Relaxed structures: Im-3m Na(100) on Pm-3m NbO(100)

1 cell of Na(100) on 1 of NbO(100), with [010] along [010]; the film is strained by +0.6% and +0.6% in the plane and −0.3% along its normal. The learned potential PET-MAD placed the film on the substrate, for up to three pairs of terminations. DFT then relaxed up to 6 Å on each side of the interface, with the rest of the substrate held and the rest of the film rigid, and the same atoms of each slab alone.

The interface (6 Na, 9 Nb and 9 O atoms), relaxed in r2SCAN+rVV10:
24
Lattice="4.2084 0 0 0 4.2084 0 0 0 35.84" pbc="T T F"
O 4.2 0.013 6.522
Nb 4.202 2.119 7.083
Nb 2.091 4.194 7.083
Nb 2.103 2.11 8.972
O 2.093 0.004 9.136
O 4.205 2.092 9.135
O 4.205 0.001 11.233
Nb 0 2.104 11.261
Nb 2.103 4.193 11.261
Nb 2.103 2.103 13.268
O 4.207 2.094 13.364
O 2.101 4.206 13.364
O 4.208 4.204 15.383
Nb 4.203 2.101 15.503
Nb 2.104 4.192 15.503
Nb 2.102 2.098 17.447
O 4.206 2.094 17.581
O 2.101 4.201 17.582
Na 4.207 4.2 18.858
Na 2.104 2.094 21.27
Na 0.002 4.196 23.562
Na 2.107 2.09 25.869
Na 4.2 4.179 27.943
Na 2.096 2.079 30.026

The slab of Pm-3m NbO(100) alone (9 Nb and 9 O atoms), relaxed in r2SCAN+rVV10:
18
Lattice="4.2084 0 0 0 4.2084 0 0 0 25.6" pbc="T T F"
O 4.2 0.013 7.276
Nb 4.202 2.119 7.837
Nb 2.091 4.194 7.837
Nb 2.103 2.11 9.726
O 2.093 0.004 9.889
O 4.205 2.092 9.889
O 4.205 0.001 11.987
Nb 0 2.104 12.015
Nb 2.103 4.193 12.015
Nb 2.104 2.101 14.017
O 0 2.093 14.107
O 2.105 4.204 14.107
O 0 4.203 16.117
Nb 4.208 2.098 16.284
Nb 2.105 4.204 16.284
Nb 2.105 2.099 18.189
O 0.001 2.098 18.303
O 2.104 4.203 18.303

The strained slab of Im-3m Na(100) alone (6 Na atoms), relaxed in r2SCAN+rVV10:
6
Lattice="4.2084 0 0 0 4.2084 0 0 0 24" pbc="T T F"
Na 0.01 4.189 6.57
Na 2.114 2.086 8.7
Na 0.009 4.192 10.854
Na 2.116 2.093 13.041
Na 0 4.182 15.116
Na 2.104 2.082 17.199

The interface (6 Na, 9 Nb and 9 O atoms), relaxed in r2SCAN+rVV10:
24
Lattice="4.2084 0 0 0 4.2084 0 0 0 35.84" pbc="T T F"
O 2.096 0.006 6.67
O 4.202 2.11 6.671
Nb 2.103 2.116 6.8
Nb 4.204 2.11 8.693
Nb 2.101 4.202 8.693
O 4.204 0.006 8.862
O 2.093 0.007 10.886
O 4.203 2.107 10.887
Nb 2.101 2.11 10.959
Nb 2.1 0.011 12.966
Nb 4.2 2.104 12.967
O 4.205 0.001 13.074
O 2.098 0.006 15.105
O 4.203 2.11 15.105
Nb 2.099 2.11 15.235
Nb 2.098 0.003 17.173
Nb 4.206 2.113 17.173
O 4.201 0.008 17.369
Na 4.189 0.013 19.772
Na 2.108 2.102 20.413
Na 0.23 4.064 23.217
Na 2.35 1.948 25.53
Na 0.234 4.037 27.605
Na 2.338 1.937 29.688
